Relaxed point defects in SrIn2O4 (Fd-3m)

Each is one defect in a periodic cell, named by the atoms that it adds and removes. Nearby atoms may have rearranged, and its site needn't be the most stable one. Unless it was free, the lattice is the bulk crystal's, which may come from another functional.

One O vacancy (In16O31Sr8, charge +2), relaxed in r2SCAN:
55
Lattice="0 0 9.4707 0 -9.4707 0 9.4707 0 0" pbc="T T T"
O 6.957 -9.284 0.173
O 4.933 -7.271 0.194
O 2.187 -4.534 0.226
O 0.175 -2.507 0.173
Sr 1.252 -8.242 1.246
Sr 5.908 -3.59 1.194
O 4.921 -9.241 2.174
O 7.061 -7.246 2.196
O 0.201 -4.533 2.186
O 2.194 -2.394 2.215
In 4.976 -7.108 2.336
In 2.342 -4.484 2.359
In 9.442 -2.311 2.353
In 7.146 -0.002 2.357
O 4.424 -5.033 2.45
O 7.254 -2.181 2.512
O 9.332 -0.117 2.545
Sr 8.386 -5.888 3.596
Sr 3.609 -1.097 3.585
O 4.43 -7.023 4.422
O 2.444 -5.048 4.432
O 9.266 -2.209 4.549
O 7.24 -0.177 4.559
In 4.692 -4.781 4.691
In 7.063 -2.395 4.705
O 6.859 -4.628 4.833
O 4.838 -2.621 4.85
In 9.445 -0.021 4.765
O 2.188 -9.276 4.925
O 0.222 -7.296 4.932
In 2.356 -7.134 4.974
Sr 5.889 -8.261 5.905
Sr 1.195 -3.559 5.879
O 4.856 -4.643 6.857
O 6.882 -2.599 6.875
O 0.178 -9.313 6.959
O 2.221 -7.289 7.061
In 7.087 -4.767 7.062
In 4.714 -2.412 7.076
In 2.361 -0.036 7.15
In 0 -7.123 7.157
O 9.309 -4.918 7.246
O 7.297 -6.957 7.268
O 2.526 -2.218 7.284
O 4.567 -0.201 7.251
Sr 8.232 -1.228 8.246
Sr 3.574 -5.873 8.368
O 9.366 -6.926 9.348
O 7.273 -4.913 9.27
O 4.571 -2.22 9.29
O 2.554 -0.132 9.341
In 7.167 -7.109 9.45
In 9.459 -4.702 9.447
In 4.77 -0.017 9.444
In 2.364 -2.317 9.462

One O vacancy (In16O31Sr8, charge +1, atomic moments summing to 0.5 μB), loosely relaxed in r2SCAN:
55
Lattice="0 0 9.4707 0 -9.4707 0 9.4707 0 0" pbc="T T T"
In 2.374 -2.326 0.013
O 6.97 -9.279 0.175
O 4.935 -7.272 0.15
O 2.187 -4.53 0.197
O 0.176 -2.489 0.171
Sr 1.24 -8.265 1.227
Sr 5.924 -3.59 1.201
O 4.924 -9.264 2.164
O 6.989 -7.238 2.191
O 0.153 -4.524 2.178
O 2.183 -2.464 2.225
In 4.849 -7.108 2.317
In 7.132 -9.451 2.366
In 2.32 -4.605 2.353
In 9.44 -2.308 2.354
O 4.465 -4.977 2.487
O 7.249 -2.17 2.518
O 9.321 -0.115 2.56
Sr 8.352 -5.911 3.582
Sr 3.599 -1.129 3.56
O 4.48 -6.992 4.462
O 2.47 -5.003 4.488
O 9.261 -2.209 4.553
O 7.234 -0.171 4.571
In 4.696 -4.777 4.706
In 7.059 -2.388 4.707
In 2.342 -7.155 4.849
O 6.881 -4.607 4.848
In 9.438 -0.025 4.784
O 2.178 -9.326 4.921
O 0.184 -7.307 4.938
O 4.853 -2.599 4.875
Sr 5.897 -8.247 5.925
Sr 1.202 -3.533 5.893
O 4.887 -4.632 6.888
O 6.905 -2.591 6.889
O 0.183 -9.318 6.975
O 2.231 -7.293 6.987
In 7.105 -4.768 7.059
In 4.728 -2.419 7.091
In 2.373 -0.031 7.136
In 0.026 -7.124 7.152
O 9.321 -4.914 7.244
O 7.314 -6.952 7.271
O 2.542 -2.215 7.297
O 4.58 -0.208 7.253
Sr 3.548 -5.886 8.334
Sr 8.238 -1.213 8.258
O 9.362 -6.911 9.345
O 7.287 -4.903 9.268
O 4.585 -2.214 9.301
O 2.571 -0.138 9.333
In -0.001 -4.682 9.443
In 4.786 -0.01 9.441
In 7.158 -7.099 9.455

One Sr vacancy (In16O32Sr7, charge -2), relaxed in r2SCAN:
55
Lattice="0 0 9.4707 0 -9.4707 0 9.4707 0 0" pbc="T T T"
In 4.717 -9.465 0.002
In 7.173 -7.107 0.01
In 2.367 -2.311 0.027
O 4.963 -7.26 0.133
O 6.915 -9.295 0.16
O 2.204 -4.504 0.167
O 0.163 -2.554 0.158
Sr 5.937 -3.582 1.202
O 4.956 -9.297 2.191
O 6.891 -7.233 2.2
O 0.139 -4.503 2.197
O 2.201 -2.568 2.224
In 4.677 -7.116 2.33
In 7.148 -9.434 2.361
In 2.335 -4.779 2.353
In 0.007 -2.301 2.351
O 2.53 -6.923 2.534
O 4.55 -4.902 2.53
O 7.249 -2.185 2.536
O 9.278 -0.163 2.572
Sr 8.368 -5.983 3.499
Sr 3.523 -1.126 3.496
O 4.56 -6.946 4.547
O 2.523 -4.915 4.569
O 9.272 -2.21 4.578
O 7.237 -0.174 4.598
In 0.001 -9.467 4.71
In 2.349 -7.138 4.676
In 4.72 -4.757 4.721
In 7.088 -2.374 4.719
O 6.937 -4.601 4.863
O 4.875 -2.551 4.883
O 2.204 -9.338 4.951
O 0.166 -7.285 4.962
Sr 5.907 -8.255 5.927
Sr 1.201 -3.53 5.899
O 0.173 -9.327 6.912
O 2.234 -7.282 6.887
O 4.892 -4.613 6.934
O 6.933 -2.557 6.918
In 7.117 -4.754 7.081
In 4.735 -2.392 7.103
In 0.041 -7.122 7.157
O 9.32 -4.884 7.239
In 2.371 0 7.152
O 7.295 -6.934 7.26
O 2.559 -2.221 7.278
O 4.607 -0.2 7.252
Sr 3.486 -5.966 8.348
Sr 8.299 -1.162 8.308
O 9.316 -6.899 9.289
O 7.275 -4.881 9.269
O 4.61 -2.227 9.301
O 2.584 -0.183 9.289
In 0.017 -4.758 9.469

One Sr vacancy (In16O32Sr7, charge -1, atomic moments summing to 0.8 μB), relaxed in r2SCAN:
55
Lattice="0 0 9.4707 0 -9.4707 0 9.4707 0 0" pbc="T T T"
In 4.731 -9.468 -0.001
In 7.157 -7.111 0.014
In 2.366 -2.315 0.024
O 4.957 -7.264 0.137
O 6.92 -9.292 0.167
O 2.201 -4.504 0.171
O 0.168 -2.543 0.162
Sr 5.935 -3.58 1.2
O 4.952 -9.294 2.187
O 6.904 -7.237 2.201
O 0.146 -4.505 2.193
O 2.199 -2.551 2.221
In 4.708 -7.122 2.325
In 2.333 -4.742 2.346
In 0.009 -2.308 2.349
In 7.137 -9.437 2.361
O 2.523 -6.923 2.53
O 4.531 -4.925 2.518
O 7.261 -2.179 2.532
O 9.283 -0.155 2.575
Sr 8.37 -5.975 3.505
Sr 3.53 -1.123 3.504
O 4.536 -6.959 4.527
O 2.513 -4.937 4.545
O 9.278 -2.201 4.567
O 7.245 -0.171 4.588
In 9.47 -9.468 4.729
In 2.343 -7.145 4.709
In 4.721 -4.762 4.718
In 7.088 -2.377 4.719
O 2.197 -9.334 4.948
O 6.933 -4.605 4.862
O 4.874 -2.561 4.879
O 0.169 -7.287 4.958
Sr 5.907 -8.255 5.926
Sr 1.201 -3.534 5.896
O 0.175 -9.322 6.92
O 2.231 -7.283 6.9
O 4.891 -4.618 6.925
O 6.932 -2.563 6.916
In 0.041 -7.125 7.146
In 7.116 -4.756 7.082
In 4.734 -2.394 7.099
In 2.371 0.001 7.142
O 7.307 -6.941 7.276
O 9.326 -4.899 7.251
O 2.552 -2.213 7.283
O 4.598 -0.196 7.256
Sr 3.491 -5.957 8.348
Sr 8.294 -1.163 8.307
O 9.322 -6.895 9.3
O 7.287 -4.895 9.277
O 4.6 -2.22 9.302
O 2.586 -0.174 9.29
In 0.018 -4.734 9.47

One In vacancy (In15O32Sr8, charge -3), relaxed in r2SCAN:
55
Lattice="0 0 9.4707 0 -9.4707 0 9.4707 0 0" pbc="T T T"
In 2.392 -2.368 0.009
O 4.938 -7.332 0.097
O 2.124 -4.522 0.132
O 6.988 -9.271 0.192
O 0.185 -2.472 0.185
Sr 1.122 -8.368 1.109
Sr 5.918 -3.582 1.173
O 4.935 -9.333 2.124
O 4.405 -5.042 2.07
O 0.103 -4.518 2.132
O 6.928 -7.24 2.198
O 2.195 -2.523 2.212
In 4.681 -7.107 2.343
In 7.094 -9.444 2.392
O 2.43 -7.028 2.435
In 2.342 -4.773 2.361
In 9.464 -2.357 2.381
O 7.261 -2.173 2.539
O 9.281 -0.162 2.536
Sr 8.378 -5.919 3.564
Sr 3.579 -1.115 3.558
O 4.418 -7.4 4.407
O 2.06 -5.053 4.423
O 9.323 -2.139 4.552
O 7.311 -0.111 4.569
In 2.357 -7.119 4.688
In 7.09 -2.375 4.766
In 9.461 -0.004 4.762
O 2.136 -9.366 4.936
O 0.134 -7.344 4.951
O 7.369 -4.455 5.003
O 5.013 -2.14 5.011
Sr 5.889 -8.286 5.912
Sr 1.154 -3.554 5.886
O 2.227 -7.283 6.937
O 0.2 -9.292 6.994
O 7.007 -2.48 6.996
In 0.023 -7.089 7.109
In 7.107 -4.706 7.081
In 4.776 -2.395 7.091
In 2.398 -0.013 7.097
O 7.297 -6.934 7.271
O 9.364 -4.914 7.315
O 5.025 -4.475 7.334
O 2.55 -2.215 7.28
O 4.576 -0.151 7.318
Sr 8.305 -1.147 8.315
Sr 3.552 -5.893 8.354
O 9.304 -6.936 9.299
O 7.325 -4.908 9.322
O 4.574 -2.164 9.347
O 2.545 -0.187 9.288
In 7.104 -7.079 9.47
In 9.461 -4.705 9.461
In 4.765 -0.01 9.459

One In vacancy (In15O32Sr8, charge -2, atomic moments summing to 0.8 μB), relaxed in r2SCAN:
55
Lattice="0 0 9.4707 0 -9.4707 0 9.4707 0 0" pbc="T T T"
In 2.397 -2.364 0.016
O 4.942 -7.327 0.095
O 2.125 -4.527 0.121
O 6.996 -9.27 0.19
O 0.189 -2.479 0.192
Sr 1.106 -8.373 1.103
Sr 5.913 -3.577 1.195
O 4.937 -9.332 2.127
O 4.403 -5.045 2.086
O 0.11 -4.535 2.144
O 6.921 -7.245 2.191
O 2.193 -2.546 2.218
In 4.676 -7.118 2.33
In 2.337 -4.788 2.33
In 7.095 -9.446 2.388
O 2.42 -7.031 2.431
In 9.466 -2.361 2.385
O 7.267 -2.174 2.557
O 9.282 -0.171 2.557
Sr 8.345 -5.938 3.547
Sr 3.575 -1.125 3.541
O 4.417 -7.391 4.4
O 2.09 -5.063 4.42
O 9.31 -2.161 4.572
O 7.305 -0.102 4.583
In 2.353 -7.156 4.671
In 7.088 -2.344 4.772
In 9.456 -0.009 4.769
O 2.13 -9.382 4.932
O 0.141 -7.333 4.935
O 7.304 -4.459 5.002
O 5.004 -2.165 5.014
Sr 5.884 -8.256 5.919
Sr 1.201 -3.535 5.896
O 2.224 -7.282 6.912
O 0.2 -9.283 6.987
O 7.007 -2.487 6.984
In 0.026 -7.083 7.104
In 7.112 -4.695 7.113
In 4.781 -2.38 7.107
In 2.401 -0.007 7.104
O 7.305 -6.909 7.271
O 9.358 -4.889 7.294
O 5.025 -4.472 7.327
O 2.562 -2.203 7.292
O 4.584 -0.148 7.311
Sr 3.545 -5.91 8.343
Sr 8.311 -1.151 8.313
O 9.309 -6.915 9.288
O 7.327 -4.894 9.333
O 2.555 -0.183 9.292
O 4.583 -2.167 9.35
In 7.109 -7.081 9.469
In 9.464 -4.7 9.457
In 4.772 -0.01 9.458

One interstitial O atom (In16O33Sr8, charge -2), loosely relaxed in r2SCAN:
57
Lattice="0 0 9.4707 0 -9.4707 0 9.4707 0 0" pbc="T T T"
In 7.179 -7.188 0.014
In 9.463 -4.762 0.012
O 6.85 -9.395 0.085
O 4.952 -7.25 0.116
O 0.041 -2.597 0.069
O 2.179 -4.455 0.19
Sr 5.778 -3.592 1.208
Sr 1.289 -8.478 1.302
O 1.862 -1.617 1.896
O 4.826 -9.326 2.122
O 7.075 -7.525 2.117
O 0.199 -4.454 2.236
In 9.388 -2.268 2.301
In 6.996 -0.122 2.344
In 4.86 -7.162 2.367
O 2.649 -6.839 2.4
In 2.295 -4.733 2.373
O 9.106 -0.098 2.541
O 7.214 -2.262 2.568
O 3.86 -3.518 2.687
O 5.761 -5.346 2.789
Sr 8.105 -5.848 3.413
Sr 3.552 -1.305 3.504
O 4.479 -6.993 4.549
In 4.758 -4.654 4.54
O 9.297 -2.136 4.545
O 2.495 -4.963 4.581
O 7.187 -0.201 4.617
In 9.396 -9.402 4.667
In 2.343 -7.087 4.668
O 2.135 -9.272 4.777
O 0.11 -7.203 4.835
In 7.129 -2.381 4.824
O 4.981 -2.506 5.015
O 7.089 -4.525 5.076
Sr 5.893 -8.214 5.917
Sr 1.106 -3.598 5.864
O 0.171 -9.264 6.841
O 2.202 -7.264 6.853
O 4.872 -4.644 6.906
In 2.375 -9.462 6.951
In 0.034 -7.095 7.085
O 6.916 -2.576 7.054
In 4.707 -2.419 7.109
In 7.085 -4.764 7.176
O 2.469 -2.198 7.194
O 4.569 -0.188 7.165
O 7.333 -6.983 7.312
O 9.34 -4.937 7.32
Sr 8.295 -1.134 8.206
Sr 3.465 -5.93 8.302
O 2.536 -0.023 9.074
O 4.473 -2.168 9.237
O 9.417 -6.997 9.339
In 4.689 -9.447 9.371
O 7.286 -4.983 9.351
In 2.284 -2.256 9.413

One interstitial O atom (In16O33Sr8, charge -1, atomic moments summing to 0.9 μB), loosely relaxed in r2SCAN:
57
Lattice="0 0 9.4707 0 -9.4707 0 9.4707 0 0" pbc="T T T"
O 6.845 -9.398 0.11
O 4.921 -7.282 0.124
O 0.025 -2.578 0.113
O 2.139 -4.504 0.154
Sr 5.949 -3.491 1.073
Sr 1.205 -8.24 1.271
O 7.058 -7.452 2.107
O 1.962 -2.367 2.119
O 4.845 -9.311 2.171
O 0.1 -4.57 2.186
In 4.822 -7.15 2.345
In 9.347 -2.36 2.34
In 7.059 -0.066 2.341
O 2.668 -6.763 2.416
In 2.272 -4.609 2.359
O 9.237 -0.175 2.477
O 4.148 -3.726 2.649
O 7.203 -2.202 2.6
O 5.688 -5.258 2.666
Sr 8.096 -5.867 3.493
Sr 3.579 -1.343 3.483
O 4.535 -6.902 4.541
O 2.526 -4.892 4.544
In 0.002 -9.418 4.636
In 4.778 -4.65 4.634
O 9.273 -2.147 4.57
O 7.256 -0.131 4.58
In 2.381 -7.055 4.658
O 2.217 -9.27 4.781
O 0.174 -7.212 4.786
In 7.105 -2.317 4.841
O 7.002 -4.478 5.042
O 4.949 -2.442 5.045
Sr 5.841 -8.275 5.905
Sr 1.135 -3.569 5.878
O 0.187 -9.252 6.812
O 2.202 -7.253 6.857
O 4.855 -4.593 6.921
In 2.353 -9.446 7.015
In 0.008 -7.081 7.02
In 7.07 -4.747 7.142
O 6.895 -2.537 7.074
In 4.682 -2.379 7.144
O 7.291 -6.982 7.229
O 2.449 -2.17 7.238
O 9.303 -4.919 7.264
O 4.513 -0.158 7.261
Sr 8.324 -1.1 8.212
Sr 3.489 -5.921 8.302
O 9.35 -6.995 9.241
O 2.438 -0.099 9.238
O 7.273 -5.007 9.281
O 4.429 -2.169 9.287
In 4.652 -9.461 9.438
In 7.132 -7.19 9.428
In 9.441 -4.776 9.449
In 2.242 -2.304 9.433

One interstitial Sr atom (In16O32Sr9, charge +2), loosely relaxed in r2SCAN:
57
Lattice="0 0 9.4707 0 -9.4707 0 9.4707 0 0" pbc="T T T"
In 4.639 -9.393 0.025
In 7.146 -7.167 0.044
In 0.041 -4.782 0.036
In 2.259 -2.282 0.035
O 6.891 -9.418 0.185
O 4.879 -7.141 0.177
O 2.283 -4.526 0.195
O 0.001 -2.512 0.176
Sr 4.852 -4.588 0.436
Sr 6.928 -2.511 0.447
Sr 1.145 -8.307 1.274
O 4.858 -9.249 2.184
O 6.905 -7.31 2.2
O 0.172 -4.551 2.192
O 2.114 -2.507 2.202
In 7.034 -9.458 2.486
In 4.721 -7.107 2.472
O 2.545 -6.872 2.488
In 2.321 -4.698 2.481
In 9.439 -2.382 2.483
O 9.197 -0.219 2.523
O 4.558 -4.854 2.678
O 7.179 -2.231 2.685
Sr 8.143 -5.796 3.518
Sr 3.654 -1.302 3.511
In 2.296 -7.139 4.629
O 4.512 -6.924 4.621
O 2.499 -4.919 4.641
O 9.231 -2.187 4.65
In 9.452 -9.44 4.651
O 7.218 -0.183 4.662
O 2.201 -9.358 4.762
O 0.084 -7.234 4.778
In 7.047 -2.38 4.849
In 4.691 -4.741 4.851
O 6.87 -4.564 5.08
O 4.868 -2.57 5.08
Sr 5.867 -8.255 5.966
Sr 1.153 -3.536 5.951
O 2.096 -7.363 6.74
O 0.232 -9.215 6.763
In 9.42 -7.071 6.996
In 2.371 -0.029 6.988
In 7.083 -4.763 7.194
O 4.835 -4.608 7.18
O 6.891 -2.544 7.167
In 4.668 -2.362 7.191
O 7.268 -6.958 7.35
O 9.296 -4.908 7.338
O 2.481 -2.184 7.343
O 4.532 -0.162 7.332
Sr 3.249 -6.137 8.136
Sr 8.427 -0.958 8.053
O 9.339 -6.966 9.268
O 2.465 -0.107 9.255
O 7.236 -4.898 9.437
O 4.542 -2.206 9.435

One interstitial In atom (In17O32Sr8, charge +3), relaxed in r2SCAN:
57
Lattice="0 0 9.4707 0 -9.4707 0 9.4707 0 0" pbc="T T T"
O 6.874 -9.228 0.147
In 7.029 -7.023 0.081
O 2.55 -4.642 0.088
O 0.339 -2.619 0.12
O 4.783 -7.067 0.215
Sr 1.252 -8.16 1.069
O 0.336 -4.605 2.106
Sr 5.328 -2.655 2.083
O 2.426 -2.582 2.145
O 4.926 -0.012 2.188
O 6.865 -7.351 2.275
O 4.638 -4.952 2.318
In 0.188 -2.382 2.347
In 7.283 -0.013 2.289
In 2.44 -4.792 2.359
In 4.725 -7.207 2.47
O 7.525 -2.261 2.461
O 0.012 -0.168 2.481
O 2.585 -7.003 2.632
Sr 8.207 -5.778 3.412
Sr 3.297 -1.018 3.707
O 7.373 -0.322 4.415
O 2.595 -4.89 4.536
O 0.002 -2.254 4.562
O 4.543 -6.935 4.743
O 4.919 -2.549 4.713
In 7.279 -2.445 4.716
In 9.461 -0.001 4.728
In 2.168 -7.027 4.754
In 4.731 -4.736 4.757
O 9.432 -7.214 4.903
O 2.076 -9.153 5.05
O 6.863 -4.59 4.968
Sr 6.21 -8.42 5.755
Sr 1.251 -3.653 6.048
O 6.864 -2.464 6.845
O 9.446 -9.295 6.986
O 1.941 -7.192 7.004
In 4.729 -2.256 6.994
In 9.27 -7.081 7.117
O 4.776 -4.514 7.128
In 2.171 -9.441 7.173
In 7.026 -4.649 7.177
O 2.592 -2.092 7.201
O 4.557 -9.45 7.261
O 7.057 -6.862 7.335
Sr 4.162 -6.85 7.356
O 9.152 -4.838 7.377
Sr 8.212 -1.312 8.409
O 4.651 -2.4 9.251
O 2.61 -0.195 9.308
O 9.155 -6.82 9.357
O 6.777 -4.821 9.378
In 0.167 -4.747 9.447
In 2.444 -2.376 9.407
In 4.742 -9.455 9.461
In 4.679 -4.744 9.462

One interstitial In atom (In17O32Sr8, charge +1), loosely relaxed in r2SCAN:
57
Lattice="0 0 9.4707 0 -9.4707 0 9.4707 0 0" pbc="T T T"
In 2.316 -2.304 0.004
In 7.021 -7.037 0.056
O 2.073 -4.582 0.113
In 4.739 -0.018 0.102
O 6.91 -9.232 0.218
O 4.784 -7.24 0.221
O 0.165 -2.509 0.166
Sr 1.23 -8.137 1.079
Sr 6.099 -3.426 1.398
O 0.133 -4.541 2.174
O 2.251 -2.571 2.163
O 4.977 -9.279 2.308
O 6.903 -7.214 2.272
In 7.227 -9.407 2.357
In 2.292 -4.74 2.402
In 0.099 -2.328 2.384
In 4.72 -7.102 2.465
O 4.543 -4.886 2.532
O 9.457 -0.112 2.505
O 2.537 -6.924 2.607
O 7.443 -2.098 2.589
Sr 8.301 -5.862 3.605
Sr 3.507 -1.154 3.557
O 7.473 -0.257 4.495
O 2.491 -4.889 4.558
O 9.442 -2.253 4.603
O 4.534 -6.911 4.733
In 4.685 -4.639 4.716
In 0.111 -0.041 4.72
In 2.269 -7.07 4.754
In 7.212 -2.386 4.756
O 0.093 -7.305 4.937
O 6.869 -4.532 4.91
O 4.952 -2.44 4.896
O 2.242 -9.25 4.976
Sr 6.123 -8.475 5.678
Sr 1.243 -3.619 6.082
O 0.107 -9.304 6.949
O 4.759 -4.52 6.946
O 6.903 -2.494 6.93
O 2.068 -7.229 6.996
In 2.282 -9.452 7.15
In 9.36 -7.104 7.116
In 7.02 -4.689 7.123
In 4.743 -2.255 7.086
O 9.157 -4.929 7.24
Sr 4.323 -6.929 7.305
O 7.024 -6.921 7.275
O 2.584 -2.118 7.301
O 4.587 -0.001 7.289
Sr 8.237 -1.156 8.337
O 9.156 -6.915 9.278
In 4.132 -4.841 9.276
O 7.212 -4.83 9.326
O 4.616 -2.219 9.334
O 2.567 -0.164 9.335
In 9.386 -4.721 9.447

One interstitial In atom (In17O32Sr8, charge +4, atomic moments summing to 0.9 μB), loosely relaxed in r2SCAN:
57
Lattice="0 0 9.4707 0 -9.4707 0 9.4707 0 0" pbc="T T T"
O 6.873 -9.22 0.142
In 7.029 -7.017 0.078
O 2.548 -4.638 0.092
O 0.343 -2.614 0.139
O 4.791 -7.053 0.214
Sr 1.245 -8.167 1.064
O 0.34 -4.59 2.112
Sr 5.289 -2.639 2.096
O 2.466 -2.572 2.155
O 4.939 -0.004 2.181
In 7.263 -9.436 2.266
O 6.866 -7.331 2.274
O 4.642 -4.945 2.318
In 0.248 -2.386 2.347
In 2.444 -4.797 2.358
In 4.722 -7.195 2.466
O 7.541 -2.245 2.462
O 9.453 -0.189 2.473
O 2.582 -7.007 2.626
Sr 8.226 -5.779 3.424
Sr 3.327 -0.992 3.733
O 7.356 -0.364 4.372
O 2.595 -4.899 4.535
O 9.448 -2.261 4.543
In 2.17 -7.031 4.74
O 4.539 -6.944 4.742
O 4.936 -2.553 4.72
In 9.457 -0.009 4.724
In 4.729 -4.743 4.76
In 7.265 -2.468 4.762
O 9.427 -7.236 4.905
O 6.865 -4.593 4.973
O 2.067 -9.151 5.051
Sr 6.209 -8.433 5.744
Sr 1.246 -3.661 6.042
O 6.866 -2.464 6.867
O 9.437 -9.293 6.97
O 1.929 -7.199 6.995
In 4.726 -2.26 7.005
In 9.255 -7.082 7.118
O 4.785 -4.515 7.139
In 2.171 -9.454 7.169
In 7.028 -4.651 7.181
O 2.588 -2.098 7.197
O 4.551 -9.452 7.252
O 7.039 -6.861 7.335
Sr 4.159 -6.849 7.355
O 9.151 -4.846 7.377
Sr 8.227 -1.304 8.417
O 4.652 -2.406 9.258
O 2.608 -0.194 9.299
O 9.152 -6.822 9.351
O 6.792 -4.809 9.391
In 0.17 -4.747 9.449
In 2.447 -2.375 9.402
In 4.736 -9.448 9.453
In 4.679 -4.738 9.463

One interstitial In atom (In17O32Sr8, charge +2, atomic moments summing to 0.7 μB), loosely relaxed in r2SCAN:
57
Lattice="0 0 9.4707 0 -9.4707 0 9.4707 0 0" pbc="T T T"
In 7.032 -7.038 0.049
O 2.234 -4.604 0.109
In 4.733 -0.064 0.086
O 6.864 -9.231 0.195
O 4.763 -7.004 0.185
O 0.162 -2.551 0.166
Sr 1.24 -8.159 1.065
Sr 6.207 -3.378 1.471
O 0.121 -4.535 2.143
O 4.95 -9.273 2.239
O 2.242 -2.576 2.161
O 6.875 -7.214 2.251
O 4.519 -4.875 2.293
In 7.233 -9.378 2.364
In 4.7 -7.107 2.446
In 2.272 -4.747 2.381
In 0.121 -2.299 2.407
O 9.454 -0.086 2.516
O 2.531 -6.927 2.599
O 7.484 -2.04 2.638
Sr 3.496 -1.159 3.545
Sr 8.297 -5.876 3.578
O 2.547 -4.883 4.532
O 7.452 -0.23 4.516
O 9.438 -2.242 4.628
In 2.248 -7.074 4.739
O 4.547 -6.866 4.7
In 4.688 -4.645 4.663
In 0.104 -0.027 4.736
In 7.219 -2.369 4.785
O 0.082 -7.286 4.94
O 6.836 -4.546 4.904
O 4.929 -2.498 4.896
O 2.248 -9.246 4.978
Sr 6.121 -8.445 5.708
Sr 1.257 -3.64 6.06
O 6.876 -2.508 6.93
O 0.095 -9.299 6.97
O 2.043 -7.237 6.985
In 2.266 -9.468 7.146
In 9.357 -7.098 7.12
In 7.027 -4.691 7.121
In 4.724 -2.284 7.087
O 4.754 -4.545 7.161
Sr 4.267 -6.914 7.289
O 7.055 -6.912 7.282
O 9.16 -4.902 7.286
O 2.577 -2.125 7.298
O 4.596 -0.024 7.333
Sr 8.229 -1.181 8.336
O 9.16 -6.88 9.301
O 7.053 -4.841 9.322
O 2.607 -0.194 9.339
In 4.294 -4.821 9.362
In 9.407 -4.726 9.447
O 4.591 -2.45 9.351
In 2.313 -2.338 9.468

O in place of one Sr atom (In16O33Sr7, charge +2, atomic moments summing to 1.7 μB), loosely relaxed in r2SCAN:
56
Lattice="0 0 9.4707 0 -9.4707 0 9.4707 0 0" pbc="T T T"
O 6.947 -9.266 0.175
O 4.913 -7.311 0.183
O 2.169 -4.569 0.176
O 0.214 -2.538 0.175
Sr 5.919 -3.54 1.277
O 1.151 -8.345 1.792
O 4.917 -9.315 2.188
O 6.943 -7.25 2.187
O 0.163 -4.552 2.191
O 2.227 -2.524 2.178
In 7.071 -9.403 2.316
In 4.814 -7.162 2.326
In 2.315 -4.663 2.318
In 0.071 -2.413 2.318
O 4.424 -5.055 2.418
O 7.429 -2.048 2.42
O 0.29 -9.142 2.542
O 1.933 -7.5 2.531
Sr 8.403 -6.019 3.536
Sr 3.455 -1.074 3.54
O 4.446 -7.006 4.448
O 2.465 -5.017 4.437
O 7.393 -0.095 4.443
O 9.38 -2.084 4.452
In 4.73 -4.744 4.642
In 7.13 -2.352 4.637
O 4.916 -2.538 4.747
O 6.932 -4.561 4.751
In 0.037 -9.429 4.916
In 2.334 -7.122 4.933
O 2.196 -9.281 5.047
O 0.176 -7.264 5.07
Sr 5.927 -8.287 5.862
Sr 1.18 -3.559 5.873
O 4.885 -4.572 6.799
O 6.949 -2.517 6.801
In 7.096 -4.724 7.026
In 4.745 -2.365 7.017
O 0.166 -9.308 7.054
O 2.211 -7.262 7.062
In 2.363 -9.458 7.201
In 9.469 -7.103 7.224
O 7.243 -6.913 7.261
O 9.283 -4.879 7.271
O 2.553 -2.21 7.255
O 4.587 -0.178 7.262
Sr 3.601 -5.885 8.34
Sr 8.26 -1.225 8.336
O 7.209 -4.839 9.255
O 4.617 -2.241 9.253
O 2.613 -0.239 9.346
In 7.082 -7.063 9.448
O 9.232 -6.87 9.36
In 2.4 -2.406 9.437
In 9.433 -4.717 9.457
In 4.78 -0.03 9.451

O in place of one Sr atom (In16O33Sr7, charge -2), loosely relaxed in r2SCAN:
56
Lattice="0 0 9.4707 0 -9.4707 0 9.4707 0 0" pbc="T T T"
In 7.208 -7.123 0.023
O 5.033 -7.274 0.092
O 2.189 -4.365 0.095
O 0.136 -2.473 0.142
O 6.948 -9.318 0.187
Sr 5.941 -3.584 1.165
O 2.623 -6.722 1.788
O 4.936 -9.288 2.156
O 6.91 -7.255 2.22
O 0.176 -4.421 2.151
O 2.216 -2.456 2.204
In 4.746 -7.112 2.265
In 2.359 -4.624 2.289
In 9.466 -2.259 2.342
In 7.115 0 2.385
O 4.555 -4.907 2.496
O 7.227 -2.209 2.533
O 9.222 -0.157 2.636
O 1.603 -7.279 2.73
Sr 8.598 -6.11 3.358
Sr 3.551 -1.083 3.542
O 4.407 -7.038 4.41
O 2.478 -4.976 4.452
O 9.248 -2.259 4.593
O 7.166 -0.252 4.641
In 4.701 -4.825 4.682
In 7.068 -2.476 4.693
In 2.253 -7.175 4.76
O 6.93 -4.74 4.806
In 9.411 -0.051 4.779
O 4.842 -2.638 4.85
O 2.149 -9.383 4.988
O 0.06 -7.356 5.083
Sr 5.88 -8.196 5.866
Sr 1.213 -3.587 5.878
O 2.225 -7.293 6.909
O 4.821 -4.725 6.895
O 6.885 -2.667 6.874
O 0.176 -9.379 6.985
In 7.091 -4.84 7.039
In 4.712 -2.454 7.071
In 2.381 -0.025 7.136
In 0.018 -7.168 7.223
O 9.305 -4.911 7.223
O 2.555 -2.226 7.241
O 4.648 -0.226 7.187
O 7.287 -7.003 7.301
Sr 8.199 -1.217 8.247
Sr 3.398 -6.031 8.475
O 7.277 -4.884 9.241
O 9.34 -6.858 9.339
O 4.625 -2.22 9.258
O 2.628 -0.127 9.253
In 0.007 -4.692 9.429
In 4.764 -0.004 9.419
In 2.35 -2.228 9.461
